Relaxed structures: R-3m Ba3As2O8(0001) on Pm-3m BaZrO3(100)

3 cells of Ba3As2O8(0001) on 5 of BaZrO3(100), with [1-210] along [011]; the film is strained by +3.1% and −0.8% in the plane and −0.5% along its normal. The learned potential PET-MAD placed the film on the substrate, for up to three pairs of terminations. DFT then relaxed up to 6 Å on each side of the interface, with the rest of the substrate held and the rest of the film rigid, and the same atoms of each slab alone.

The interface (18 As, 52 Ba, 147 O and 25 Zr atoms), relaxed in r2SCAN+rVV10:
242
Lattice="4.1947 4.1947 0 -12.5841 8.3894 0 0 0 53.76" pbc="T T F"
O -2.106 2.092 6.728
O 2.089 2.092 6.728
O -6.301 6.287 6.728
O -2.106 6.287 6.728
O -6.301 10.481 6.728
Ba -4.188 4.197 6.878
Ba 0.007 4.197 6.878
Ba -12.577 8.392 6.878
Ba -8.383 8.392 6.878
Ba -4.188 8.392 6.878
Zr -2.097 2.097 8.77
O -0.001 2.091 8.796
Zr 2.098 2.097 8.77
O -2.099 4.192 8.796
O 2.095 4.192 8.796
O -8.391 6.285 8.796
Zr -6.291 6.291 8.77
O -4.196 6.285 8.796
Zr -2.097 6.291 8.77
O -0.001 6.285 8.796
O -10.489 8.387 8.796
O -6.294 8.387 8.796
O -2.1 8.387 8.796
O -8.391 10.48 8.796
Zr -6.291 10.486 8.77
Ba 0 -0.001 10.943
O -2.098 2.096 10.921
O 2.097 2.096 10.921
Ba -4.194 4.194 10.943
Ba 0 4.194 10.943
O -6.293 6.29 10.921
O -2.098 6.29 10.921
Ba -8.389 8.389 10.943
Ba -4.194 8.389 10.943
O -6.293 10.485 10.921
Zr -2.097 2.097 13.01
O 0 2.097 13.01
Zr 2.097 2.097 13.01
O -6.292 4.195 13.01
O -2.097 4.195 13.01
O 2.097 4.195 13.01
O -8.389 6.292 13.01
Zr -6.292 6.292 13.01
O -4.195 6.292 13.01
Zr -2.097 6.292 13.01
O 0 6.292 13.01
O -10.487 8.389 13.01
O -6.292 8.389 13.01
O -8.389 10.487 13.01
Zr -6.292 10.487 13.01
Ba 0 0 15.107
O -2.097 2.097 15.107
O 2.097 2.097 15.107
Ba -4.195 4.195 15.107
Ba 0 4.195 15.107
O -6.292 6.292 15.107
O -2.097 6.292 15.107
Ba -8.389 8.389 15.107
Ba -4.195 8.389 15.107
O -6.292 10.487 15.107
Zr -2.097 2.097 17.205
O 0 2.097 17.205
Zr 2.097 2.097 17.205
O -6.292 4.195 17.205
O -2.097 4.195 17.205
O 2.097 4.195 17.205
O -8.389 6.292 17.205
Zr -6.292 6.292 17.205
O -4.195 6.292 17.205
Zr -2.097 6.292 17.205
O 0 6.292 17.205
O -10.487 8.389 17.205
O -6.292 8.389 17.205
O -8.389 10.487 17.205
Zr -6.292 10.487 17.205
Ba 0 0 19.302
O -2.097 2.097 19.302
O 2.097 2.097 19.302
Ba -4.195 4.195 19.302
Ba 0 4.195 19.302
O -6.292 6.292 19.302
O -2.097 6.292 19.302
Ba -8.389 8.389 19.302
Ba -4.195 8.389 19.302
O -6.292 10.487 19.302
O -0.001 2.071 21.333
O -2.112 4.188 21.339
Zr -2.111 2.08 21.366
O 2.083 4.18 21.384
O -8.374 6.289 21.392
Zr -6.28 6.321 21.397
O -4.205 6.326 21.352
Zr -2.106 6.286 21.391
O -0.009 6.283 21.394
O -10.452 8.378 21.377
O -6.298 8.407 21.372
Zr -10.494 10.475 21.395
Zr -6.266 10.496 21.398
O -6.276 4.212 21.466
O -8.373 10.501 21.471
O -2.02 2.124 23.445
Ba -0.076 4.102 23.429
O 2.001 2.038 23.487
Ba -4.214 4.206 23.504
O -2.196 6.193 23.462
Ba -4.113 8.436 23.547
Ba -8.335 8.463 23.545
Ba -8.399 12.559 23.53
O -6.283 6.433 23.558
O -6.175 10.463 23.571
O -0.041 6.285 25.105
O 2.04 4.136 25.236
Zr -2.258 1.933 25.438
O -10.338 8.46 25.392
Zr 1.98 2.121 25.535
O -6.245 4.26 25.494
Zr -2.042 6.177 25.513
O -4.094 6.478 25.487
O -0.083 2.104 25.582
O -2.088 4.118 25.609
Zr -6.142 6.358 25.597
O -8.366 10.534 25.552
Zr -6.225 10.621 25.594
O -6.257 8.49 25.796
O -8.307 6.357 25.85
O 1.131 5.547 27.57
O -1.583 6.24 27.694
Ba -3.582 8.387 27.681
Ba -8.364 8.949 27.66
O 1.709 1.716 27.874
Ba -0.829 3.346 27.93
O -5.486 6.159 27.853
O -10.731 7.288 27.923
O 3.559 4.444 28.139
O -3.68 3.775 28.499
As -0.045 6.416 28.464
As -11.605 8.653 28.508
O -5.969 8.639 28.85
O -7.861 6.654 28.929
As -6.234 6.997 29.124
O -0.24 5.543 29.922
Ba 2.158 3.811 30.233
O -11.416 8.675 30.21
O -1.349 2.53 30.291
O -2.71 7.993 30.263
O -8.363 9.797 30.318
Ba -3.389 5.295 30.419
Ba -5.602 10.64 30.454
O -5.646 6.642 30.644
As -2.684 8.286 31.921
As -1.281 2.686 31.956
As -8.446 9.679 31.99
O -3.828 9.442 32.423
O 0.278 3.138 32.45
O -2.387 3.853 32.503
O -5.307 4.458 32.476
O -8.914 8.13 32.504
O -9.534 10.853 32.538
O -1.706 1.149 32.563
O -6.907 10.014 32.648
O -3.093 6.785 32.654
Ba -0.397 5.96 33.073
Ba -5.99 7.358 33.073
Ba -11.583 8.756 33.073
Ba 1.934 3.622 34.694
Ba -3.658 5.021 34.694
Ba -9.251 6.419 34.694
O -0.187 1.596 35.243
O -1.585 7.189 35.243
O -7.178 8.587 35.243
O -2.884 2.259 35.286
O -0.879 4.231 35.28
O -6.472 5.629 35.28
O -4.282 7.853 35.286
O -9.875 9.251 35.286
O -7.871 11.222 35.28
As -1.329 2.69 35.85
As -2.727 8.283 35.85
As -8.32 9.681 35.85
O 1.922 3.652 37.255
O -3.671 5.05 37.255
O -9.264 6.448 37.255
Ba -0.394 5.959 37.399
Ba -5.987 7.357 37.399
Ba -11.58 8.755 37.399
O -1.315 2.664 37.545
O -2.713 8.257 37.545
O -8.306 9.655 37.545
As 1.936 3.631 38.949
As -3.657 5.029 38.949
As -9.25 6.427 38.949
O 1.484 2.092 39.523
O -4.109 3.49 39.523
O 3.492 4.059 39.512
O -2.101 5.458 39.512
O -7.694 6.856 39.512
O -5.507 9.083 39.523
O 0.797 4.729 39.554
O -4.796 6.127 39.554
O -10.389 7.525 39.554
Ba -1.329 2.697 40.106
Ba -2.727 8.29 40.106
Ba -8.32 9.688 40.106
Ba -0.396 5.953 41.727
Ba -5.989 7.351 41.727
Ba -11.582 8.749 41.727
O 0.379 3.192 42.319
O -2.517 3.926 42.276
O -5.214 4.59 42.319
O 2.383 5.163 42.313
O -3.21 6.561 42.313
O -8.803 7.959 42.313
O -3.916 9.519 42.276
O -6.612 10.183 42.319
O -9.509 10.917 42.276
As 1.934 3.622 42.857
As -3.659 5.02 42.857
As -9.251 6.418 42.857
O -0.426 5.989 44.26
O -6.019 7.388 44.26
O -11.612 8.786 44.26
Ba -1.318 2.693 44.483
O 1.956 3.589 44.549
O -3.637 4.987 44.549
O -9.23 6.386 44.549
Ba -2.717 8.286 44.483
Ba -8.31 9.684 44.483
As -0.396 5.959 45.955
As -5.989 7.358 45.955
As -11.582 8.756 45.955
O -3.046 2.175 46.529
O -0.787 4.408 46.526
O -6.38 5.807 46.526
O -4.445 7.768 46.529
O -10.038 9.166 46.529
O -7.778 11.399 46.526
O -0.121 1.468 46.573
O -1.519 7.061 46.573
O -7.112 8.459 46.573
Ba 1.956 3.624 46.978
Ba -3.637 5.022 46.978
Ba -9.23 6.42 46.978

The strained slab of R-3m Ba3As2O8(0001) alone (18 As, 27 Ba and 72 O atoms), relaxed in r2SCAN+rVV10:
117
Lattice="4.1947 4.1947 0 -12.5841 8.3894 0 0 0 33.6" pbc="T T F"
Ba -1.345 2.701 7.234
Ba -2.743 8.294 7.234
Ba -8.335 9.695 7.234
O 3.707 4.064 7.639
O 0.832 4.97 7.58
O -1.886 5.46 7.638
O -4.76 6.369 7.58
O -7.478 6.857 7.637
O -10.355 7.764 7.58
O 1.308 1.956 7.72
O -4.288 3.355 7.723
O -5.687 8.947 7.723
As -0.377 5.957 8.234
As -5.969 7.355 8.233
As -11.562 8.754 8.234
O -1.385 2.675 9.667
Ba 1.952 3.688 9.726
Ba -3.639 5.087 9.725
Ba -9.232 6.486 9.725
O -2.785 8.267 9.667
O -8.377 9.667 9.667
O -0.357 5.833 9.922
O -5.951 7.231 9.922
O -11.54 8.633 9.922
As -1.326 2.697 11.357
As -2.724 8.29 11.357
As -8.316 9.689 11.357
O 0.238 3.11 11.866
O -2.445 3.833 11.92
O -5.354 4.508 11.865
O 2.459 5.343 11.917
O -3.134 6.741 11.918
O -8.727 8.14 11.917
O -3.843 9.426 11.92
O -6.752 10.101 11.866
O -9.435 10.825 11.92
Ba -0.381 5.955 12.472
Ba -5.973 7.353 12.472
Ba -11.566 8.752 12.472
Ba 1.951 3.618 14.093
Ba -3.642 5.016 14.093
Ba -9.235 6.414 14.093
O -0.171 1.591 14.642
O -1.569 7.184 14.642
O -7.162 8.582 14.642
O -2.867 2.255 14.685
O -0.863 4.226 14.679
O -6.456 5.624 14.679
O -4.266 7.848 14.685
O -9.859 9.246 14.685
O -7.854 11.217 14.679
As -1.313 2.685 15.25
As -2.711 8.278 15.25
As -8.304 9.676 15.25
O 1.938 3.647 16.654
O -3.655 5.045 16.654
O -9.248 6.443 16.654
Ba -0.378 5.954 16.799
Ba -5.971 7.352 16.799
Ba -11.564 8.751 16.799
O -1.298 2.659 16.944
O -2.696 8.252 16.944
O -8.289 9.65 16.944
As 1.952 3.626 18.348
As -3.641 5.024 18.348
As -9.233 6.422 18.348
O 1.5 2.087 18.922
O -4.093 3.486 18.922
O 3.508 4.055 18.911
O -2.085 5.453 18.911
O -7.678 6.851 18.911
O -5.491 9.078 18.922
O 0.814 4.724 18.953
O -4.779 6.122 18.953
O -10.372 7.52 18.953
Ba -1.313 2.692 19.505
Ba -2.711 8.285 19.505
Ba -8.304 9.684 19.505
Ba -0.38 5.948 21.126
Ba -5.973 7.346 21.126
Ba -11.566 8.744 21.126
O 0.395 3.187 21.718
O -2.501 3.921 21.675
O -5.198 4.585 21.718
O 2.399 5.158 21.712
O -3.194 6.556 21.712
O -8.787 7.954 21.712
O -3.899 9.514 21.675
O -6.596 10.178 21.718
O -9.492 10.913 21.675
As 1.951 3.617 22.256
As -3.642 5.015 22.256
As -9.235 6.413 22.256
O -0.41 5.984 23.659
O -6.003 7.383 23.659
O -11.596 8.781 23.659
Ba -1.302 2.688 23.882
O 1.972 3.584 23.948
O -3.62 4.982 23.948
O -9.213 6.381 23.948
Ba -2.701 8.281 23.882
Ba -8.293 9.679 23.882
As -0.38 5.955 25.355
As -5.973 7.353 25.355
As -11.566 8.751 25.355
O -3.03 2.171 25.928
O -0.771 4.404 25.925
O -6.364 5.802 25.925
O -4.428 7.763 25.928
O -10.021 9.162 25.928
O -7.762 11.395 25.925
O -0.105 1.463 25.972
O -1.503 7.056 25.972
O -7.096 8.454 25.972
Ba 1.972 3.619 26.377
Ba -3.621 5.017 26.377
Ba -9.214 6.415 26.377

The interface (18 As, 52 Ba, 147 O and 25 Zr atoms), relaxed in r2SCAN+rVV10:
242
Lattice="4.1947 4.1947 0 -12.5841 8.3894 0 0 0 53.76" pbc="T T F"
Zr -2.099 2.093 6.721
O 0.002 2.095 6.694
O -6.289 4.192 6.695
O -2.094 4.192 6.695
O 2.101 4.192 6.695
O -8.387 6.289 6.694
Zr -6.294 6.288 6.721
O -4.192 6.289 6.694
Zr -2.099 6.288 6.721
O 0.002 6.289 6.694
O -10.483 8.387 6.695
O -6.289 8.387 6.695
Zr -10.489 10.483 6.721
O -8.387 10.484 6.694
Zr -6.294 10.483 6.721
Ba -4.197 4.192 8.629
Ba -0.002 4.192 8.629
Ba 4.193 4.192 8.629
Ba -8.391 8.387 8.629
Ba -4.197 8.387 8.629
O -2.095 2.096 8.704
O -6.29 6.29 8.704
O -2.095 6.291 8.704
O -10.485 10.485 8.704
O -6.29 10.485 8.704
Zr -2.1 2.096 10.824
O 0.001 2.095 10.815
Zr 2.095 2.096 10.824
O -6.289 4.194 10.816
O -2.094 4.194 10.816
O 2.1 4.194 10.816
O -8.388 6.289 10.815
Zr -6.294 6.291 10.824
O -4.193 6.289 10.815
Zr -2.1 6.291 10.824
O 0.001 6.289 10.815
O -10.484 8.388 10.816
O -6.289 8.388 10.816
O -8.388 10.484 10.815
Zr -6.294 10.486 10.824
Ba 0 0 12.899
O -2.097 2.097 12.899
O 2.097 2.097 12.899
Ba -4.195 4.195 12.899
Ba 0 4.195 12.899
O -6.292 6.292 12.899
O -2.097 6.292 12.899
Ba -8.389 8.389 12.899
Ba -4.195 8.389 12.899
O -6.292 10.487 12.899
Zr -2.097 2.097 14.996
O 0 2.097 14.996
Zr 2.097 2.097 14.996
O -6.292 4.195 14.996
O -2.097 4.195 14.996
O 2.097 4.195 14.996
O -8.389 6.292 14.996
Zr -6.292 6.292 14.996
O -4.195 6.292 14.996
Zr -2.097 6.292 14.996
O 0 6.292 14.996
O -10.487 8.389 14.996
O -6.292 8.389 14.996
O -8.389 10.487 14.996
Zr -6.292 10.487 14.996
Ba 0 0 17.094
O -2.097 2.097 17.094
O 2.097 2.097 17.094
Ba -4.195 4.195 17.094
Ba 0 4.195 17.094
O -6.292 6.292 17.094
O -2.097 6.292 17.094
Ba -8.389 8.389 17.094
Ba -4.195 8.389 17.094
O -6.292 10.487 17.094
Zr -2.097 2.097 19.191
O 0 2.097 19.191
Zr 2.097 2.097 19.191
O -6.292 4.195 19.191
O -2.097 4.195 19.191
O 2.097 4.195 19.191
O -8.389 6.292 19.191
Zr -6.292 6.292 19.191
O -4.195 6.292 19.191
Zr -2.097 6.292 19.191
O 0 6.292 19.191
O -10.487 8.389 19.191
O -6.292 8.389 19.191
O -8.389 10.487 19.191
Zr -6.292 10.487 19.191
Ba -0.038 4.16 21.244
Ba -4.178 8.409 21.241
Ba 0.015 0.021 21.25
O -2.152 2.172 21.279
Ba -4.227 4.156 21.252
O -2.022 6.246 21.283
O -6.354 6.29 21.273
Ba -8.353 8.418 21.274
O -10.479 10.41 21.28
O -6.257 10.541 21.312
O 2.183 4.188 23.077
O -4.192 6.434 23.088
Zr -2.206 1.983 23.395
O -0.039 2.134 23.42
Zr 2.094 2.167 23.443
O -6.212 4.161 23.434
Zr -2.209 6.193 23.403
Zr -6.202 6.263 23.432
O -6.259 8.451 23.441
Zr -6.201 10.577 23.414
O -2.297 4.107 23.483
O -0.092 6.082 23.489
O -8.314 6.336 23.467
O -10.429 8.458 23.507
O -8.332 10.534 23.487
Ba -12.532 8.403 25.338
Ba -4.181 8.458 25.291
Ba -8.071 8.589 25.346
O 2.047 2.556 25.429
Ba -0.364 3.944 25.378
O -5.901 6.314 25.429
O -2.166 1.808 25.462
O -2.36 6.263 25.474
O -6.177 10.555 25.514
Ba -4.451 3.731 25.552
Ba 1.801 4.649 27.837
Ba -3.749 6.126 27.852
Ba -9.751 7.096 27.943
O -5.922 4.003 28.12
O -0.425 2.521 28.16
O -3.043 3.4 28.239
O -4.383 8.807 28.225
O -7.568 9.331 28.157
O -8.317 11.959 28.224
O -0.95 5.186 28.356
O -6.725 6.632 28.523
O -10.209 9.914 28.523
As -1.479 3.653 28.862
As -7.045 5.032 28.881
As -8.653 10.411 28.891
O 1.827 4.551 30.344
O -3.9 5.799 30.341
Ba 0.598 1.193 30.408
Ba -0.537 7.019 30.381
O -9.449 7.149 30.398
Ba -6.2 8.335 30.429
O -1.476 3.462 30.541
O -2.854 8.886 30.541
O -8.329 10.48 30.551
As 1.719 4.497 32.026
As -3.844 5.904 32.022
As -9.455 7.279 32.072
O 1.275 2.936 32.526
O -2.285 6.339 32.535
O -0.936 0.696 32.635
O -4.249 4.363 32.626
O 0.584 5.632 32.561
O -4.979 7.041 32.563
O -7.895 7.72 32.582
O -10.587 8.436 32.569
O -5.679 9.941 32.679
Ba -1.526 3.56 33.143
Ba -7.119 4.958 33.143
Ba -8.518 10.551 33.143
Ba 0.805 1.223 34.765
Ba -0.593 6.816 34.765
Ba -6.186 8.214 34.765
O 2.878 3.391 35.313
O -2.715 4.789 35.313
O -8.308 6.187 35.313
O -2.009 1.831 35.351
O 0.181 4.055 35.356
O -5.412 5.453 35.356
O -3.407 7.424 35.351
O -9 8.822 35.351
O -6.81 11.046 35.356
As 1.736 4.485 35.921
As -3.857 5.883 35.921
As -9.45 7.282 35.921
O 0.792 1.252 37.326
O -0.606 6.845 37.326
O -6.199 8.243 37.326
Ba -1.524 3.559 37.47
Ba -7.117 4.957 37.47
Ba -8.515 10.55 37.47
O 1.75 4.459 37.615
O -3.842 5.857 37.615
O -9.435 7.255 37.615
As 0.806 1.231 39.02
As -0.592 6.824 39.02
As -6.185 8.222 39.02
O -0.332 2.329 39.625
O -3.231 3.058 39.583
O -1.044 5.285 39.594
O -6.637 6.684 39.594
O -1.73 7.922 39.625
O -4.629 8.651 39.583
O -7.324 9.32 39.625
O -10.222 10.049 39.583
O -8.035 12.277 39.594
Ba 1.736 4.492 40.176
Ba -3.857 5.891 40.176
Ba -9.45 7.289 40.176
Ba -1.526 3.553 41.798
Ba -7.119 4.951 41.798
Ba -8.517 10.544 41.798
O 0.548 5.721 42.346
O -5.045 7.12 42.346
O -10.638 8.518 42.346
O -0.751 0.792 42.39
O 1.254 2.763 42.384
O -4.34 4.161 42.384
O -2.149 6.385 42.39
O -7.742 7.783 42.39
O -5.738 9.754 42.384
As 0.805 1.222 42.928
As -0.593 6.815 42.928
As -6.186 8.213 42.928
O -1.556 3.59 44.331
O -7.149 4.988 44.331
O -8.547 10.581 44.331
O 0.827 1.19 44.62
Ba 1.747 4.488 44.554
Ba -3.846 5.886 44.554
O -0.572 6.782 44.62
Ba -9.439 7.284 44.554
O -6.165 8.181 44.62
As -1.526 3.56 46.026
As -7.119 4.958 46.026
As -8.517 10.551 46.026
O -1.917 2.009 46.596
O 2.944 3.263 46.644
O 0.019 3.971 46.6
O -2.649 4.661 46.644
O -5.574 5.369 46.6
O -8.242 6.06 46.644
O -3.315 7.602 46.596
O -8.908 9 46.596
O -6.973 10.962 46.6
Ba 0.826 1.224 47.048
Ba -0.572 6.817 47.048
Ba -6.165 8.215 47.048
